Relaxed surfaces of TiSi2 (Fddd)

Miller indices refer to the conventional cell with roughly a = 8.2 Å, b = 4.8 Å, c = 8.5 Å. A slab's termination, or an adsorbate's site, needn't be the most stable one. Unless it was free, the lattice is the bulk crystal's, which may come from another functional.

A (001) slab (14 Si and 7 Ti atoms), relaxed in r2SCAN:
21
Lattice="4.7575 0 0 -2.3587 4.1316 0 0 0 27.4851" pbc="T T F"
Ti 2.379 0 7.352
Si -0.103 1.342 7.364
Si 2.502 2.789 7.364
Ti 1.199 2.066 9.445
Si 3.599 0.666 9.495
Si -1.2 3.466 9.495
Si 1.232 0.682 11.62
Ti -1.179 2.066 11.622
Si 1.166 3.45 11.62
Ti 0 0 13.743
Si 2.357 1.394 13.743
Si 0.042 2.738 13.743
Ti 2.379 0 15.863
Si -0.019 1.408 15.865
Si 2.418 2.723 15.865
Si 3.605 0.676 17.99
Ti 1.199 2.066 18.04
Si -1.206 3.455 17.99
Si 1.217 0.576 20.121
Ti -1.179 2.066 20.133
Si 1.182 3.556 20.121

A (001) slab with Si2 beyond the crystal's formula (26 Si and 12 Ti atoms), relaxed in r2SCAN:
38
Lattice="4.7575 0 0 -0.04 8.2632 0 0 0 29.616" pbc="T T F"
Si 2.38 0.001 7.715
Ti 1.299 2.012 9.437
Ti 3.421 6.252 9.437
Si 3.681 0.655 9.495
Si 3.6 3.603 9.497
Si 1.124 4.661 9.496
Si 1.039 7.609 9.495
Si 1.181 0.666 11.603
Ti 3.545 2.079 11.59
Si 1.181 3.439 11.608
Si 3.538 4.825 11.609
Ti 1.173 6.185 11.59
Si 3.537 7.598 11.603
Ti 2.379 0 13.743
Si 0.026 1.406 13.739
Ti -0.02 4.132 13.744
Si 4.692 6.857 13.739
Si 2.334 2.731 13.755
Si 2.384 5.532 13.755
Ti 0 0 15.872
Si 2.403 1.4 15.861
Si 4.711 2.726 15.877
Ti 2.359 4.132 15.873
Si 0.006 5.538 15.877
Si 2.314 6.863 15.861
Si 3.557 0.693 18.008
Ti 1.192 2.052 18.026
Si 3.556 3.466 18.013
Si 1.16 4.796 18.013
Ti 3.524 6.21 18.026
Si 1.159 7.569 18.007
Si 1.137 0.528 20.119
Si 1.056 3.476 20.121
Si 3.659 4.786 20.121
Si 3.574 7.733 20.12
Ti 3.439 2.12 20.179
Ti 1.277 6.142 20.179
Si 2.358 4.13 21.901

A (001) slab with Si4 beyond the crystal's formula (24 Si and 10 Ti atoms), relaxed in r2SCAN:
34
Lattice="4.7575 0 0 -0.04 8.2632 0 0 0 25.3543" pbc="T T F"
Si 3.683 0.82 7.238
Si 3.433 3.312 7.238
Ti 1.179 2.066 7.353
Si 0.707 4.584 7.475
Si 1.611 7.811 7.475
Si 3.516 4.894 9.334
Si 3.56 7.501 9.334
Ti 1.159 6.197 9.438
Si 1.111 0.688 9.512
Ti 3.558 2.066 9.523
Si 1.248 3.444 9.512
Si 0.022 1.381 11.638
Si 2.337 2.751 11.638
Ti 4.717 4.137 11.578
Si 2.399 5.542 11.609
Si 4.677 6.853 11.609
Ti 2.359 8.258 11.578
Si 2.401 1.381 13.716
Si 4.715 2.751 13.716
Si 0.02 5.542 13.745
Si 2.298 6.853 13.745
Ti 2.339 4.137 13.776
Ti -0.02 8.258 13.776
Si 3.489 0.688 15.842
Ti 1.179 2.066 15.831
Si 3.627 3.444 15.842
Ti 3.538 6.197 15.916
Si 1.138 4.894 16.021
Si 1.181 7.501 16.021
Si 3.086 4.584 17.879
Si 3.99 7.811 17.879
Ti 3.558 2.066 18.001
Si 1.305 0.82 18.116
Si 1.054 3.312 18.116

A (001) slab with Si6 beyond the crystal's formula (26 Si and 10 Ti atoms), relaxed in r2SCAN:
36
Lattice="4.7575 0 0 -0.04 8.2632 0 0 0 25.3543" pbc="T T F"
Si 3.621 0.854 7.224
Si 3.495 3.278 7.224
Ti 1.179 2.066 7.325
Si 0.892 4.586 7.335
Si 1.427 7.809 7.335
Si 3.538 6.197 7.6
Ti 1.159 6.197 9.342
Si 1.163 0.695 9.483
Ti 3.558 2.066 9.511
Si 1.195 3.436 9.483
Si 3.442 4.679 9.493
Si 3.635 7.716 9.493
Si 0.028 1.392 11.631
Si 2.33 2.74 11.631
Ti 4.724 4.135 11.608
Si 2.396 5.56 11.595
Si 4.68 6.834 11.595
Ti 2.352 8.26 11.608
Si 2.407 1.392 13.723
Si 4.709 2.74 13.723
Ti 2.345 4.135 13.746
Ti -0.027 8.26 13.746
Si 0.018 5.56 13.759
Si 2.301 6.834 13.759
Ti 1.179 2.066 15.843
Si 3.542 0.695 15.871
Si 3.574 3.436 15.871
Si 1.063 4.679 15.861
Si 1.256 7.716 15.861
Ti 3.538 6.197 16.013
Si 1.159 6.197 17.754
Ti 3.558 2.066 18.03
Si 3.27 4.586 18.019
Si 3.806 7.809 18.019
Si 1.242 0.854 18.13
Si 1.117 3.278 18.13

A (001) slab with Si4 beyond the crystal's formula (24 Si and 10 Ti atoms), relaxed in r2SCAN:
34
Lattice="4.7575 0 0 -0.04 8.2632 0 0 0 29.616" pbc="T T F"
Si 3.712 1.331 8.848
Si 3.538 3.61 9.439
Ti 1.244 2.165 9.458
Si 1.097 4.697 9.582
Si 2.196 8.082 9.803
Ti 3.519 2.004 11.546
Si 3.562 4.921 11.529
Si 0.983 0.69 11.597
Si 1.186 3.453 11.637
Ti 1.212 6.24 11.6
Si 3.665 7.468 11.605
Si 2.341 2.734 13.732
Ti 4.73 4.129 13.729
Si 2.4 5.518 13.749
Ti 2.338 8.261 13.71
Si 0.01 1.412 13.75
Si 4.701 6.858 13.761
Ti 0.007 0.002 15.887
Si 2.396 1.397 15.884
Si 4.727 2.719 15.866
Ti 2.359 4.134 15.906
Si -0.003 5.537 15.855
Si 2.297 6.877 15.867
Si 3.552 0.678 17.979
Si 3.754 3.442 18.019
Si 1.033 4.926 18.011
Ti 3.486 6.155 18.016
Ti 1.218 2.128 18.07
Si 1.136 7.473 18.087
Si 2.502 4.313 19.813
Si 3.6 7.698 20.034
Si 1.2 0.522 20.177
Ti 3.493 1.967 20.158
Si 1.025 2.8 20.768

A (001) slab with Si10 beyond the crystal's formula (26 Si and 8 Ti atoms), relaxed in r2SCAN:
34
Lattice="4.7575 0 0 -0.04 8.2632 0 0 0 29.616" pbc="T T F"
Si 2.911 1.304 9.187
Si 1.806 6.959 9.187
Si 3.541 3.652 9.369
Si 1.177 4.611 9.37
Si 4.757 0 9.881
Si 1.37 0.993 11.526
Si 3.348 7.271 11.527
Ti 3.669 2.084 11.596
Si 1.217 3.488 11.601
Si 3.5 4.776 11.6
Ti 1.049 6.18 11.596
Ti 2.379 0 13.674
Si 0.048 1.365 13.734
Ti -0.02 4.132 13.746
Si 4.67 6.899 13.734
Si 2.344 2.762 13.759
Si 2.373 5.501 13.759
Ti 0 0 15.871
Si 2.393 1.369 15.857
Si 4.689 2.766 15.882
Ti 2.359 4.132 15.942
Si 0.028 5.496 15.882
Si 2.324 6.894 15.858
Si 3.521 0.644 18.015
Ti 1.069 2.048 18.02
Ti 3.649 6.214 18.02
Si 1.197 7.619 18.016
Si 3.367 3.139 18.09
Si 1.349 5.124 18.089
Si -0.019 4.131 19.735
Si 1.197 0.48 20.247
Si 3.52 7.783 20.246
Si 1.827 2.827 20.429
Si 2.891 5.435 20.429
